Relaxed point defects in Ca4Ba3BrClH12 (P-6)

Each is one defect in a periodic cell, named by the atoms that it adds and removes. Nearby atoms may have rearranged, and its site needn't be the most stable one. Unless it was free, the lattice is the bulk crystal's, which may come from another functional.

One interstitial H atom (Ba9Br3Ca12Cl3H37, charge +1), loosely relaxed in r2SCAN:
64
Lattice="5.008 -8.6741 0 -5.008 -8.6741 0 0 0 -11.6932" pbc="T T T"
H 2.949 -9.825 -11.662
H -1.694 -3.607 -11.692
Ba -2.481 -6.067 -11.642
Ca 4.884 -8.705 -11.504
H -2.408 -11.878 -9.774
H 0.831 -9.279 -9.769
H -3.453 -7.916 -9.752
Cl 0.013 -5.762 -9.759
H -0.139 -1.714 -9.759
Ca -0.855 -13.89 -9.739
H 1.508 -13.455 -9.744
Ca 2.414 -11.115 -9.735
Ca -1.602 -9.643 -9.746
H 3.546 -7.68 -9.748
H -0.003 -15.029 -7.806
Br -0.019 -11.552 -7.807
H -3.023 -9.8 -7.806
H 2.999 -9.81 -7.804
Ca 4.99 -8.655 -7.807
H -1.042 -8.323 -7.806
Ba 1.502 -7.773 -7.814
Ba -2.486 -6.094 -7.807
H 2.722 -5.371 -7.805
H -1.706 -3.607 -7.809
Ba 0.95 -3.453 -7.809
Ca -0.852 -13.888 -5.873
H 1.507 -13.459 -5.868
Ca 2.414 -11.127 -5.879
Ca -1.601 -9.642 -5.867
H -3.457 -7.914 -5.861
H 3.548 -7.682 -5.864
Cl 0.016 -5.766 -5.861
H -0.137 -1.712 -5.856
H -2.406 -11.879 -5.839
H 0.835 -9.282 -5.842
Ca 4.887 -8.712 -4.103
H 2.947 -9.826 -3.955
Ba -2.473 -6.058 -3.971
Br 0.033 -11.611 -3.905
Ba 1.497 -7.753 -3.9
H 2.735 -5.386 -3.917
H -1.691 -3.606 -3.92
Ba 0.965 -3.459 -3.892
H 0.037 -15.119 -3.843
H -3.06 -9.713 -3.763
H -1.042 -8.34 -3.822
Ca -0.88 -13.901 -1.957
H 1.494 -13.616 -1.96
H -2.365 -11.969 -1.962
Ca 2.486 -11.098 -1.959
Ca -1.373 -9.851 -1.958
H 0.92 -9.329 -1.962
H 3.552 -7.702 -1.959
H -4.088 -7.503 -1.966
Cl -0.03 -5.758 -1.954
H -0.189 -1.732 -1.965
H -3.579 -8.135 -1.943
H -3.067 -9.705 -0.168
H 0.033 -15.11 -0.064
H -1.043 -8.339 -0.099
Br 0.031 -11.611 -0.012
Ba 1.497 -7.761 -0.014
H 2.731 -5.384 -0.004
Ba 0.968 -3.448 -0.031

One interstitial H atom (Ba9Br3Ca12Cl3H37, charge -1), loosely relaxed in r2SCAN:
64
Lattice="5.008 -8.6741 0 -5.008 -8.6741 0 0 0 -11.6932" pbc="T T T"
Br 0.006 -11.507 -11.68
Ba -2.449 -6.006 -11.684
H -2.993 -9.766 -11.593
H -1.022 -8.293 -11.642
H -1.773 -3.608 -11.388
Ca -0.863 -13.836 -9.756
H 1.463 -13.458 -9.713
H -2.402 -11.896 -9.743
Ca 2.437 -11.072 -9.699
Ca -1.6 -9.644 -9.749
H 0.902 -9.257 -9.731
H -3.412 -7.846 -9.746
H 3.56 -7.624 -9.742
Cl 0.042 -5.755 -9.74
H -0.128 -1.67 -9.683
Ca -0.01 -17.303 -7.799
H 0.003 -15.006 -7.799
Br -0.003 -11.507 -7.794
H -3.012 -9.767 -7.799
H 3.006 -9.756 -7.798
H -1.016 -8.29 -7.797
Ba 1.537 -7.721 -7.806
Ba -2.493 -6.05 -7.8
H 2.73 -5.343 -7.797
H -1.697 -3.579 -7.798
Ba 0.968 -3.428 -7.805
H 1.464 -13.457 -5.885
H -2.398 -11.899 -5.853
Ca 2.441 -11.072 -5.896
H 0.897 -9.26 -5.867
H 3.556 -7.628 -5.857
Cl 0.044 -5.759 -5.86
H -0.124 -1.672 -5.909
Ca -0.858 -13.842 -5.837
Ca -1.605 -9.643 -5.846
H -3.411 -7.845 -5.849
H -1.773 -3.613 -4.209
H -2.997 -9.767 -4.006
H -1.022 -8.292 -3.954
H 0.031 -14.964 -3.902
Br 0.005 -11.505 -3.921
H 3.136 -9.82 -3.859
Ca -4.942 -8.572 -3.885
Ba 1.56 -7.784 -3.9
Ba -2.451 -6 -3.913
H 2.699 -5.34 -3.9
Ba 0.824 -3.388 -3.836
Ca -0.877 -13.828 -1.955
H 1.48 -13.422 -1.95
H -2.393 -11.906 -1.953
Ca 2.346 -11.19 -1.957
Ca -1.809 -9.612 -1.951
H 0.944 -9.274 -1.952
H -3.296 -7.716 -1.951
H 3.616 -7.603 -1.952
Cl 0.071 -5.958 -1.952
H -0.759 -3.342 -1.952
H 0.581 -1.244 -1.949
Ba 0.827 -3.383 -0.067
H 0.03 -14.962 -0.003
H 3.14 -9.818 -0.05
Ca -4.931 -8.575 -0.033
Ba 1.551 -7.785 0.001
H 2.701 -5.34 -0.008

One interstitial Ba atom (Ba10Br3Ca12Cl3H36, charge +2), loosely relaxed in r2SCAN:
64
Lattice="5.008 -8.6741 0 -5.008 -8.6741 0 0 0 -11.6932" pbc="T T T"
Ba -2.463 -6.208 -11.671
H -1.748 -3.635 -11.681
H 2.911 -9.792 -11.617
H -0.912 -8.401 -11.554
Ba 1.558 -7.636 -11.596
H 2.79 -5.27 -11.56
Ba 0.984 -3.46 -11.621
Ca 4.844 -8.945 -11.075
H 1.453 -13.482 -9.759
Ca 2.322 -11.267 -9.799
H -3.313 -7.99 -9.795
Ca -0.861 -13.796 -9.661
H -2.34 -11.807 -9.742
Ca -1.403 -9.667 -9.671
H 1.007 -9.36 -9.691
Cl 0.002 -5.726 -9.709
H 3.638 -7.735 -9.609
H -0.201 -1.792 -9.551
Ca -4.684 -8.512 -8.162
H -2.929 -9.866 -7.855
H 0.026 -15 -7.784
Br 0.038 -11.537 -7.767
H -0.982 -8.296 -7.788
Ba 1.606 -7.72 -7.765
Ba -2.438 -5.982 -7.806
H 2.745 -5.299 -7.841
H -1.768 -3.472 -7.842
Ba 0.951 -3.45 -7.762
H 3.527 -9.405 -7.181
H -3.413 -7.947 -6.283
Ca -0.914 -13.765 -5.851
H 1.505 -13.416 -5.865
Ca -1.531 -9.643 -5.913
H -2.399 -11.809 -5.785
Ca 2.408 -11.251 -5.804
H 1.075 -9.332 -5.811
H 3.184 -7.183 -5.846
Cl 0.027 -5.69 -5.84
H -0.278 -2.236 -5.787
Ca 4.675 -8.728 -5.339
H 0.004 -15.406 -4.271
H -3.434 -9.478 -4.165
H -0.968 -8.409 -4.038
Ba -2.434 -6.162 -4.01
Ba 1.528 -7.611 -3.883
H 2.743 -5.188 -3.885
Br 0.083 -11.549 -3.816
Ba 0.868 -3.348 -3.836
H 3.362 -9.582 -3.722
H -1.805 -3.6 -3.745
Ba -4.735 -8.225 -2.255
H 1.052 -14.274 -2.022
H -2.363 -7.715 -2.008
Ca -1.104 -13.636 -1.91
H -2.42 -11.685 -1.909
Ca 2.481 -11.042 -1.868
Ca -1.263 -9.607 -1.891
H 1.035 -9.219 -1.888
H 3.09 -7.08 -1.898
Cl 0.013 -5.7 -1.906
H -0.3 -1.912 -1.548
H -3.201 -9.577 -0.245
H -0.041 -15.487 -0.023
Br 0.069 -11.61 -0.034

One interstitial Ba atom (Ba10Br3Ca12Cl3H36, charge +1, atomic moments summing to 0.4 μB), loosely relaxed in r2SCAN:
64
Lattice="5.008 -8.6741 0 -5.008 -8.6741 0 0 0 -11.6932" pbc="T T T"
Ba -2.458 -6.21 -11.678
H -1.745 -3.674 -11.684
H -0.883 -8.385 -11.573
Ba 1.626 -7.68 -11.624
H 2.785 -5.267 -11.552
Ba 0.976 -3.464 -11.601
H 2.896 -9.892 -11.514
Ca -0.152 -0.309 -11.174
H 1.461 -13.496 -9.753
Ca 2.331 -11.274 -9.794
H -3.255 -7.918 -9.766
Ca -0.847 -13.845 -9.683
H -2.329 -11.865 -9.725
Ca -1.426 -9.673 -9.714
H 0.981 -9.366 -9.671
Cl 0.012 -5.76 -9.71
H 3.649 -7.72 -9.638
H -0.251 -1.819 -9.57
Ca -4.691 -8.568 -8.238
H -2.919 -9.889 -7.873
H 0.02 -15.051 -7.763
Br 0.035 -11.554 -7.768
H -0.975 -8.304 -7.784
Ba 1.618 -7.725 -7.764
Ba -2.438 -5.999 -7.803
H 2.75 -5.31 -7.841
H -1.765 -3.475 -7.818
Ba 0.95 -3.466 -7.769
H 3.529 -9.389 -7.162
H -3.382 -7.984 -6.315
Ca -1.533 -9.647 -5.916
Ca -0.923 -13.756 -5.842
H 1.514 -13.408 -5.849
H -2.417 -11.807 -5.796
Ca 2.419 -11.227 -5.781
H 1.046 -9.327 -5.827
H 3.162 -7.172 -5.829
Cl 0.029 -5.693 -5.836
H -0.261 -2.218 -5.8
Ca 4.711 -8.686 -5.35
H 0.027 -15.353 -4.328
H -3.423 -9.48 -4.139
H -0.979 -8.396 -4.039
Ba -2.437 -6.165 -3.986
Ba 1.52 -7.614 -3.869
H 2.73 -5.153 -3.907
Br 0.068 -11.517 -3.82
H 3.332 -9.595 -3.788
Ba 0.86 -3.327 -3.823
H -1.808 -3.588 -3.727
Ba 0.161 -16.812 -2.277
H 1.059 -14.214 -2.026
H -2.421 -7.726 -1.987
H 3.021 -6.943 -1.97
Ca -1.107 -13.6 -1.907
H -2.433 -11.698 -1.897
Ca -1.314 -9.604 -1.867
H 1.004 -9.225 -1.888
Cl 0.017 -5.701 -1.906
Ca 2.517 -10.987 -1.827
H -0.236 -1.918 -1.57
H -3.08 -9.674 -0.079
H -0.038 -15.44 -0.009
Br 0.068 -11.609 -0.025

One interstitial Ca atom (Ba9Br3Ca13Cl3H36, charge +2), loosely relaxed in r2SCAN:
64
Lattice="5.008 -8.6741 0 -5.008 -8.6741 0 0 0 -11.6932" pbc="T T T"
H -2.914 -9.883 -11.569
H 2.982 -9.798 -11.594
H -0.917 -8.355 -11.597
Ba 1.6 -7.679 -11.632
H 2.836 -5.328 -11.576
Ba 0.996 -3.518 -11.625
Ca 0.03 -0.334 -11.219
H 1.451 -13.51 -9.781
Ca 2.372 -11.257 -9.835
H -3.301 -7.933 -9.836
H -2.341 -11.919 -9.716
Ca -1.423 -9.704 -9.738
H 1.012 -9.388 -9.712
H 3.699 -7.721 -9.719
Cl -0.003 -5.763 -9.733
Ca -0.873 -13.784 -9.626
H -0.194 -1.815 -9.607
Ca -4.71 -8.517 -8.238
H -2.947 -9.875 -7.893
H -1.793 -3.515 -7.866
H 0 -15.013 -7.781
Br 0.031 -11.556 -7.769
H -0.971 -8.327 -7.794
Ba 1.601 -7.735 -7.783
Ba -2.445 -6.028 -7.838
H 2.716 -5.303 -7.808
Ba 0.898 -3.46 -7.747
H 3.524 -9.451 -7.261
H -3.435 -7.986 -6.284
H 1.477 -13.499 -5.854
Ca -1.512 -9.661 -5.949
H 3.153 -7.2 -5.867
Ca -0.952 -13.781 -5.841
H -2.461 -11.757 -5.768
Ca 2.367 -11.344 -5.839
H 1.124 -9.363 -5.816
Cl -0.031 -5.7 -5.819
H -0.361 -2.274 -5.751
Ca 4.629 -8.758 -5.36
H -0.083 -15.479 -4.223
H -3.649 -9.318 -3.978
H -1.031 -8.47 -3.998
Ba -2.508 -6.283 -3.998
Ba 1.49 -7.63 -3.885
H 2.691 -5.191 -3.893
Br 0.056 -11.567 -3.832
Ba 0.841 -3.304 -3.804
H -1.833 -3.581 -3.697
H 3.462 -9.43 -3.572
Ca 0.102 -16.741 -2.401
H 0.958 -14.447 -2.115
H 3.129 -7.175 -1.974
Ca -1.102 -13.69 -1.942
H -2.422 -11.754 -1.895
Ca 2.543 -10.918 -1.872
H 0.983 -9.229 -1.899
H -2.787 -7.925 -1.888
Cl -0.026 -5.745 -1.937
Ca -1.368 -9.643 -1.831
H -0.107 -1.574 -1.521
H 0.001 -15.677 -0.353
Br 0.108 -11.659 -0.064
Ba -2.523 -6.161 -0.058
H -1.711 -3.604 -0.078

One interstitial Ca atom (Ba9Br3Ca13Cl3H36, charge +1, atomic moments summing to 0.4 μB), loosely relaxed in r2SCAN:
64
Lattice="5.008 -8.6741 0 -5.008 -8.6741 0 0 0 -11.6932" pbc="T T T"
H -2.888 -9.901 -11.6
H 3.012 -9.779 -11.597
H -0.91 -8.346 -11.618
Ba 1.617 -7.665 -11.617
H 2.832 -5.327 -11.589
Ba 1.003 -3.508 -11.621
Ca 0.083 -0.311 -11.164
H 1.475 -13.465 -9.795
Ca 2.399 -11.221 -9.818
Ca -1.418 -9.707 -9.753
H -3.247 -7.959 -9.84
H -2.335 -11.943 -9.728
H 1.016 -9.373 -9.718
H 3.68 -7.714 -9.699
Cl 0.01 -5.748 -9.726
Ca -0.876 -13.814 -9.622
H -0.233 -1.867 -9.64
Ca -4.645 -8.507 -8.198
H -2.893 -9.87 -7.956
Ba -2.458 -6.009 -7.853
H -1.794 -3.513 -7.854
H 0.011 -14.989 -7.785
Br 0.03 -11.558 -7.778
H -0.964 -8.309 -7.815
Ba 1.62 -7.736 -7.789
H 2.708 -5.296 -7.798
Ba 0.899 -3.37 -7.736
H 3.513 -9.47 -7.3
H -3.37 -7.956 -6.256
Ca -1.586 -9.663 -5.989
Ca -0.944 -13.808 -5.844
H 1.491 -13.482 -5.847
H -2.443 -11.801 -5.767
Ca 2.35 -11.329 -5.823
H 1.102 -9.355 -5.818
H 3.139 -7.22 -5.836
Cl -0.017 -5.694 -5.829
H -0.448 -2.334 -5.692
Ca 4.66 -8.797 -5.403
H -0.077 -15.484 -4.229
H -1.046 -8.48 -3.997
Ba -2.516 -6.296 -4.02
H -3.663 -9.32 -3.931
Ba 1.485 -7.636 -3.891
H 2.685 -5.202 -3.893
Br 0.042 -11.56 -3.823
Ba 0.837 -3.288 -3.816
H -1.841 -3.613 -3.652
H 3.44 -9.445 -3.589
Ca 0.06 -16.761 -2.408
H 0.952 -14.434 -2.112
H 3.1 -7.16 -1.986
Ca -1.116 -13.692 -1.947
H -2.43 -11.762 -1.896
Ca 2.559 -10.916 -1.867
H 0.979 -9.233 -1.891
H -2.82 -7.926 -1.87
Cl -0.022 -5.743 -1.93
Ca -1.397 -9.648 -1.832
H -0.105 -1.571 -1.502
H -0.034 -15.675 -0.357
Br 0.123 -11.661 -0.076
H -1.714 -3.607 -0.079
Ba -2.535 -6.158 -0.042

Cl in place of one Ba atom (Ba8Br3Ca12Cl4H36, charge -1), loosely relaxed in r2SCAN:
63
Lattice="5.008 -8.6741 0 -5.008 -8.6741 0 0 0 -11.6932" pbc="T T T"
Cl -1.48 -7.844 -11.692
H 2.703 -5.278 -11.691
Ca -0.762 -13.824 -9.81
H -2.477 -11.774 -9.808
Ca 2.43 -11.128 -9.798
H 3.567 -7.571 -9.784
H -0.127 -1.798 -9.755
H 1.44 -13.26 -9.705
H 0.885 -9.214 -9.716
Cl 0.131 -5.745 -9.653
H -3.566 -8.192 -9.587
Ca -1.53 -9.639 -9.515
Ba -2.481 -6.042 -7.986
H 0.019 -15.024 -7.814
H 3.048 -9.778 -7.798
Ca -4.965 -8.663 -7.794
H -0.976 -8.29 -7.753
Ba 1.606 -7.705 -7.774
H 2.786 -5.323 -7.772
H -1.672 -3.577 -7.796
Ba 0.981 -3.458 -7.773
Br -0.008 -11.491 -7.749
H -2.957 -9.838 -7.694
Ca 2.491 -11.108 -5.851
Ca -0.771 -13.88 -5.848
H 1.589 -13.461 -5.846
H -2.379 -11.921 -5.848
Ca -1.554 -9.625 -5.846
H 0.954 -9.252 -5.847
H -3.395 -7.872 -5.849
H 3.613 -7.631 -5.848
Cl -0.056 -5.777 -5.848
H -0.12 -1.726 -5.847
H -2.958 -9.838 -4.002
H 0.02 -15.022 -3.882
Br -0.008 -11.491 -3.946
H 3.048 -9.778 -3.901
Ca -4.961 -8.662 -3.903
H -0.975 -8.289 -3.944
Ba 1.604 -7.698 -3.917
H 2.787 -5.321 -3.925
H -1.675 -3.575 -3.899
Ba 0.986 -3.458 -3.922
Ba -2.477 -6.055 -3.714
Ca -1.533 -9.634 -2.182
H -3.566 -8.187 -2.11
H 1.438 -13.254 -1.994
H 0.883 -9.212 -1.981
Cl 0.127 -5.742 -2.042
Ca -0.768 -13.825 -1.882
H -2.478 -11.768 -1.885
Ca 2.432 -11.119 -1.896
H 3.566 -7.57 -1.914
H -0.127 -1.798 -1.94
Ca 0.029 -17.058 -0.005
H -0.029 -14.899 -0.002
Br -0.073 -11.353 -0.003
H -2.992 -10.207 -0.024
H 3.07 -9.656 0
H -2.781 -9.452 -0.005
Ba 1.556 -7.661 -0.006
Ba 0.71 -3.563 -0.001
H -1.783 -3.43 -0.003

Cl in place of one Ba atom (Ba8Br3Ca12Cl4H36, charge -3), loosely relaxed in r2SCAN:
63
Lattice="5.008 -8.6741 0 -5.008 -8.6741 0 0 0 -11.6932" pbc="T T T"
Ca -4.608 -8.252 -11.511
Cl -2.403 -6.786 -11.177
Ca -1.569 -9.48 -9.935
Ca -0.879 -13.782 -9.811
H -2.437 -11.817 -9.768
Ca 2.453 -11.162 -9.769
H 1.008 -9.269 -9.783
Cl 0.304 -5.725 -9.709
H 1.306 -13.173 -9.58
H 3.534 -7.542 -9.628
H -0.229 -1.974 -9.53
H -3.701 -8.391 -9.373
Ba -2.493 -6.109 -8.135
H -1.014 -8.324 -7.915
H 0.02 -15.048 -7.775
Ba 1.541 -7.756 -7.792
H -1.692 -3.636 -7.787
Ba 0.986 -3.494 -7.76
Br -0.077 -11.437 -7.732
H 2.964 -9.834 -7.735
H 2.776 -5.37 -7.705
Ca -0.014 -0.062 -7.675
H -3.054 -9.882 -7.563
Ca -0.756 -13.914 -5.863
H 1.574 -13.497 -5.882
Ca 2.414 -11.186 -5.864
Ca -1.605 -9.65 -5.85
H 0.865 -9.267 -5.856
Cl -0.128 -5.846 -5.882
H -2.375 -11.958 -5.828
H -3.401 -7.896 -5.818
H 3.564 -7.674 -5.841
H -0.196 -1.802 -5.83
Br -0.032 -11.51 -3.955
H -3.03 -9.891 -3.982
H 2.96 -9.828 -3.968
H 2.748 -5.389 -3.997
H -1.713 -3.652 -3.954
H 0.017 -15.044 -3.934
H -1.024 -8.357 -3.853
Ba 1.517 -7.758 -3.925
Ba 0.941 -3.532 -3.938
Ca 4.98 -8.721 -3.826
Ba -2.508 -6.123 -3.737
H 3.479 -7.529 -2.166
H -0.206 -1.958 -2.211
H 1.407 -13.338 -2.064
H -3.573 -8.14 -2.131
H -2.453 -11.893 -1.985
Ca 2.456 -11.208 -1.954
H 1.074 -9.325 -1.996
Cl 0.069 -5.781 -1.981
Ca -0.842 -13.848 -1.933
Ca -1.582 -9.675 -1.933
H -0.612 -8.752 -0.164
Br -0.009 -11.586 -0.052
Ba 1.706 -7.701 -0.057
H 2.611 -5.179 -0.068
H -0.415 -14.964 -0.024
H -2.979 -9.829 -0.037
H 3.401 -9.631 -0.005
H -1.77 -3.428 -0.005
Ba 0.766 -3.365 -0.028

Cl in place of one Ba atom (Ba8Br3Ca12Cl4H36, charge -2, atomic moments summing to 0.6 μB), loosely relaxed in r2SCAN:
63
Lattice="5.008 -8.6741 0 -5.008 -8.6741 0 0 0 -11.6932" pbc="T T T"
H -0.122 -14.922 -11.687
Br -0.013 -11.654 -11.668
H -3.043 -9.928 -11.692
Ca -4.696 -8.357 -11.653
Ba 1.6 -7.586 -11.684
Cl -1.72 -7.515 -11.652
H -1.743 -3.423 -11.691
Ba 0.806 -3.442 -11.687
Ca -0.822 -13.841 -9.77
Ca 2.435 -11.148 -9.786
H 0.854 -9.238 -9.798
H 1.422 -13.297 -9.667
H -2.457 -11.868 -9.728
Ca -1.705 -9.617 -9.734
H 3.501 -7.543 -9.669
Cl 0.158 -5.686 -9.645
H -0.172 -1.833 -9.59
H -3.661 -8.135 -9.505
Ba -2.498 -6.082 -7.997
H 0.001 -15.019 -7.77
Br -0.042 -11.475 -7.756
H 2.961 -9.797 -7.772
Ca 4.978 -8.676 -7.775
H -1.045 -8.319 -7.847
Ba 1.507 -7.737 -7.79
H -1.707 -3.593 -7.772
H -3.023 -9.838 -7.715
H 2.741 -5.358 -7.695
Ba 0.956 -3.467 -7.748
H 1.562 -13.476 -5.851
Ca -1.612 -9.62 -5.852
H -3.418 -7.879 -5.853
Cl -0.114 -5.815 -5.851
Ca -0.79 -13.892 -5.844
H -2.382 -11.885 -5.845
Ca 2.414 -11.141 -5.846
H 0.854 -9.253 -5.845
H 3.539 -7.667 -5.84
H -0.191 -1.73 -5.84
H -3.045 -9.835 -3.987
H 2.737 -5.364 -3.993
H -0.001 -15.019 -3.916
Br -0.048 -11.466 -3.927
H 2.946 -9.797 -3.906
Ca 4.958 -8.676 -3.902
H -1.062 -8.313 -3.854
Ba 1.49 -7.731 -3.897
H -1.709 -3.595 -3.927
Ba 0.956 -3.481 -3.949
Ba -2.506 -6.069 -3.712
H -3.673 -8.123 -2.165
H -0.173 -1.855 -2.118
H 1.425 -13.299 -2.023
H -2.466 -11.863 -1.964
Ca -1.774 -9.601 -1.989
H 3.476 -7.53 -2.033
Cl 0.129 -5.693 -2.034
Ca -0.817 -13.841 -1.91
Ca 2.437 -11.164 -1.905
H 0.819 -9.229 -1.878
H -0.199 -9.443 -0.271
H 3.171 -9.63 -0.01
H 2.686 -5.241 -0.004

Cl in place of one Ca atom (Ba9Br3Ca11Cl4H36, charge +1), loosely relaxed in r2SCAN:
63
Lattice="5.008 -8.6741 0 -5.008 -8.6741 0 0 0 -11.6932" pbc="T T T"
H -0.935 -8.282 -11.688
Br 0.22 -11.393 -11.64
Ba -2.399 -6.098 -11.632
H -2.855 -9.976 -11.523
H -1.689 -3.647 -11.521
Ca -4.819 -8.759 -11.402
Cl -0.403 -14.773 -11.091
H -2.263 -11.932 -9.913
H -3.179 -7.902 -9.79
Cl 0.218 -5.802 -9.798
H 0.117 -1.936 -9.755
Ca 2.706 -10.77 -9.654
Ca -1.356 -9.517 -9.69
H 0.948 -9.175 -9.663
H 3.576 -8.57 -9.63
H -1.703 -12.158 -9.431
H -1.641 -3.677 -8.029
Br 0.168 -11.627 -7.878
H -2.87 -9.901 -7.855
H -0.907 -8.255 -7.783
Ba -2.5 -6.105 -7.837
Ba 1.726 -7.732 -7.732
Ba 1.018 -3.533 -7.719
H 0.071 -15.25 -7.559
H 3.146 -9.891 -7.582
Ca -4.905 -8.773 -7.494
H 2.642 -5.383 -7.373
Ca -0.717 -13.893 -5.878
H 1.668 -13.458 -5.859
H -3.238 -7.956 -5.86
Cl -0.027 -5.796 -5.856
H -2.304 -11.833 -5.833
Ca 2.513 -11.158 -5.788
Ca -1.458 -9.659 -5.85
H 0.963 -9.313 -5.849
H -0.03 -1.856 -5.806
H 3.696 -7.853 -5.689
H 0.129 -15.044 -3.911
Br 0.094 -11.555 -3.891
Ba 1.594 -7.771 -3.908
Ba -2.383 -6.17 -3.903
H 2.837 -5.375 -3.893
Ba 1.056 -3.473 -3.905
H 3.071 -9.852 -3.832
H -2.957 -9.799 -3.792
H -0.931 -8.372 -3.848
H -1.615 -3.661 -3.843
Ca -4.984 -8.688 -3.743
Ca -0.632 -13.831 -2.145
Ca 2.509 -11.145 -1.957
H 0.995 -9.279 -1.977
H 3.624 -7.601 -2.016
H 1.633 -13.495 -1.9
H -2.306 -11.975 -1.871
Ca -1.479 -9.685 -1.899
Cl 0.016 -5.818 -1.926
H -0.041 -1.838 -1.934
H -3.376 -7.882 -1.742
H 2.235 -5.426 -1.037
H 2.73 -5.481 -0.439
H 3.267 -9.893 -0.072
Ba 0.839 -3.431 -0.063
Ba 1.646 -7.911 0

Cl in place of one Ca atom (Ba9Br3Ca11Cl4H36, charge +3), loosely relaxed in r2SCAN:
63
Lattice="5.008 -8.6741 0 -5.008 -8.6741 0 0 0 -11.6932" pbc="T T T"
Br 0.112 -11.544 -11.653
H -2.989 -9.885 -11.659
H -0.985 -8.463 -11.683
Ba 1.513 -7.972 -11.618
Ba 0.887 -3.48 -11.649
H -1.752 -3.754 -11.485
Ca 0.036 -0.14 -11.547
H -1.989 -13.749 -11.41
H 0.076 -13.063 -10.543
Cl 0.197 -14.345 -9.968
H -2.491 -11.974 -9.719
Ca 2.642 -10.87 -9.664
Ca -1.587 -9.8 -9.668
H 0.849 -9.366 -9.692
H 3.491 -8.434 -9.711
H -3.394 -8.043 -9.678
Cl 0.081 -5.873 -9.719
H -0.023 -1.823 -9.692
H -2.023 -13.531 -8.653
H 2.981 -5.413 -8.094
H -1.705 -3.708 -7.903
H -1.031 -8.365 -7.769
Ba 1.539 -7.915 -7.803
Ba -2.474 -6.172 -7.783
Ba 0.924 -3.505 -7.772
Ca 0.064 -0.181 -7.796
Br 0.16 -11.561 -7.744
H -2.959 -9.928 -7.734
H 3.118 -9.898 -7.617
H 3.963 -7.078 -6.703
H -2.328 -12.046 -5.865
Cl 0.093 -5.864 -5.884
H 1.617 -13.53 -5.831
Ca 2.512 -11.195 -5.809
Ca -1.527 -9.712 -5.841
H 1.026 -9.299 -5.768
H -3.322 -7.943 -5.836
H -0.037 -1.747 -5.819
Ca -0.683 -13.684 -5.693
H 0.048 -15.114 -3.899
Br 0.128 -11.528 -3.854
H -2.881 -9.927 -3.859
Ba -2.357 -6.148 -3.879
H 2.841 -5.395 -3.92
Ba 1.008 -3.537 -3.886
H 3.197 -9.741 -3.85
Ca -4.769 -8.769 -3.787
H -0.937 -8.373 -3.833
Ba 1.59 -7.802 -3.839
H -1.628 -3.648 -3.845
Ca -0.719 -13.754 -2.157
H 1.568 -13.572 -1.858
H -2.332 -12.067 -1.873
Ca 2.534 -11.208 -1.918
Ca -1.565 -9.737 -1.914
H 1.005 -9.374 -1.922
H -3.342 -7.955 -1.908
Cl 0.144 -5.847 -1.86
H -0.026 -1.749 -1.896
H 3.807 -7.279 -1.353
H 3.133 -9.949 -0.06
H 3.085 -5.747 -0.113
Ba -2.338 -6.291 -0.005

Cl in place of one Ca atom (Ba9Br3Ca11Cl4H36, charge -1), loosely relaxed in r2SCAN:
63
Lattice="5.008 -8.6741 0 -5.008 -8.6741 0 0 0 -11.6932" pbc="T T T"
Cl -0.344 -15.375 -11.654
H 3.103 -10.175 -11.677
H -2.715 -9.761 -11.683
H -0.746 -8.413 -11.681
Ba -2.404 -6.4 -11.673
H -1.829 -3.843 -11.679
Ba 0.558 -2.874 -11.664
Cl 0.215 -5.792 -9.865
H -2.425 -12.028 -9.812
Ca -1.503 -9.714 -9.76
H 1.541 -13.581 -9.691
Ca 2.416 -11.286 -9.694
H 0.98 -9.396 -9.725
H -3.085 -7.94 -9.522
Ca -0.78 -13.905 -9.429
H -0.285 -1.943 -9.412
H 3.43 -7.534 -9.307
Br 0.015 -11.607 -7.763
H -2.995 -9.925 -7.795
H -0.992 -8.431 -7.751
Ba -2.354 -6.177 -7.773
H -1.663 -3.697 -7.753
Ba 0.991 -3.549 -7.775
Ca -0.007 -0.053 -7.842
H 0.135 -15.063 -7.696
H 2.967 -9.879 -7.724
Ba 1.502 -7.833 -7.74
H 2.781 -5.432 -7.652
Ca -0.769 -13.972 -5.832
H 1.559 -13.505 -5.84
H -2.367 -11.969 -5.836
Ca 2.486 -11.185 -5.839
Ca -1.625 -9.735 -5.842
H 0.875 -9.416 -5.831
H -3.354 -7.976 -5.845
H 3.594 -7.732 -5.833
Cl 0.071 -5.818 -5.834
H -0.109 -1.816 -5.834
H 0.133 -15.081 -3.981
H 2.784 -5.419 -3.985
Br 0.008 -11.616 -3.898
H -3 -9.917 -3.887
H 2.966 -9.882 -3.945
H -0.987 -8.434 -3.931
Ba 1.521 -7.826 -3.921
Ba -2.364 -6.183 -3.913
H -1.673 -3.699 -3.93
Ba 0.975 -3.539 -3.901
Ca -0.017 -0.063 -3.832
H 3.439 -7.531 -2.347
Ca -0.739 -13.951 -2.234
H -0.286 -1.958 -2.247
H -3.098 -7.929 -2.147
H 1.55 -13.603 -1.978
Ca 2.421 -11.288 -1.975
H 0.98 -9.39 -1.955
H -2.471 -11.941 -1.868
Ca -1.505 -9.692 -1.916
Cl 0.135 -5.804 -1.858
H 2.507 -4.5 -0.795
H 2.587 -5.084 -0.256
Br 0.04 -11.667 -0.008
Ba 1.843 -7.97 -0.001
